Relaxed structures: Ag(001) on BiOCl(001) (matlockite structure)

The metal film is strained to fit the substrate, and the learned potential PET-MAD placed it. DFT then relaxed the substrate's upper half and the film's two nearest planes, with the rest of the film rigid.

The substrate's slab alone (20 Bi, 20 Cl and 20 O atoms), relaxed in r2SCAN+rVV10:
60
Lattice="3.8868 7.7737 0 -7.7737 3.8868 0 0 0 32.6102" pbc="T T F"
Cl -5.833 3.884 5.5
Cl -1.946 3.884 5.5
Cl 1.941 3.884 5.5
Cl -1.946 7.771 5.5
Cl 1.941 7.771 5.5
Bi -0.002 1.941 6.869
Bi -3.888 5.828 6.869
Bi -0.002 5.828 6.869
Bi -3.888 9.715 6.869
Bi -0.002 9.715 6.869
O -1.945 1.941 8.122
O -3.888 3.884 8.122
O -0.002 3.884 8.122
O -5.832 5.828 8.122
O -1.945 5.828 8.122
O 1.942 5.828 8.122
O -3.888 7.771 8.122
O -0.002 7.771 8.122
O 3.885 7.771 8.122
O -1.945 9.715 8.122
Bi -5.833 3.884 9.376
Bi -1.946 3.884 9.376
Bi 1.941 3.884 9.376
Bi -1.946 7.771 9.376
Bi 1.941 7.771 9.376
Cl -3.887 1.943 10.712
Cl 0 1.943 10.712
Cl -3.887 5.83 10.712
Cl 0 5.83 10.712
Cl -3.887 9.717 10.712
Cl -5.83 3.887 12.913
Cl -1.943 3.887 12.913
Cl 1.943 3.887 12.913
Cl -1.943 7.774 12.913
Cl 1.943 7.774 12.913
Bi -0.001 1.941 14.247
Bi -3.888 5.828 14.247
Bi -0.001 5.828 14.247
Bi -3.888 9.715 14.247
Bi -0.001 9.715 14.247
O -1.945 1.941 15.5
O -3.888 3.885 15.5
O -0.001 3.885 15.5
O -5.831 5.828 15.5
O -1.945 5.828 15.5
O 1.942 5.828 15.5
O -3.888 7.772 15.5
O -0.001 7.772 15.5
O 3.886 7.772 15.5
O -1.945 9.715 15.5
Bi -5.832 3.885 16.752
Bi -1.945 3.885 16.752
Bi 1.942 3.885 16.752
Bi -1.945 7.771 16.752
Bi 1.942 7.771 16.752
Cl -0.001 1.941 18.121
Cl -3.888 5.828 18.121
Cl -0.001 5.828 18.121
Cl -3.888 9.715 18.121
Cl -0.001 9.715 18.121

The strained film alone (36 Ag atoms), relaxed in r2SCAN+rVV10:
36
Lattice="3.8868 7.7737 0 -7.7737 3.8868 0 0 0 32.6102" pbc="T T F"
Ag -0.091 3.112 20.458
Ag -2.683 4.407 20.458
Ag -5.274 5.703 20.458
Ag 1.204 5.703 20.458
Ag -1.387 6.999 20.458
Ag -3.978 8.294 20.458
Ag 2.5 8.294 20.458
Ag -0.091 9.59 20.458
Ag -2.682 10.885 20.458
Ag 0.557 1.169 22.456
Ag -2.034 2.464 22.456
Ag -4.625 3.76 22.456
Ag 1.853 3.76 22.456
Ag -0.739 5.056 22.456
Ag -3.33 6.351 22.456
Ag 3.148 6.351 22.456
Ag 0.557 7.647 22.456
Ag -2.034 8.942 22.456
Ag -0.089 3.114 24.492
Ag -2.68 4.409 24.492
Ag -5.272 5.705 24.492
Ag 1.206 5.705 24.492
Ag -1.385 7.001 24.492
Ag -3.976 8.296 24.492
Ag 2.502 8.296 24.492
Ag -0.089 9.592 24.492
Ag -2.68 10.887 24.492
Ag 0.559 1.17 26.529
Ag -2.033 2.466 26.529
Ag -4.624 3.762 26.529
Ag 1.854 3.762 26.529
Ag -0.737 5.057 26.529
Ag -3.328 6.353 26.529
Ag 3.15 6.353 26.529
Ag 0.559 7.648 26.529
Ag -2.033 8.944 26.529
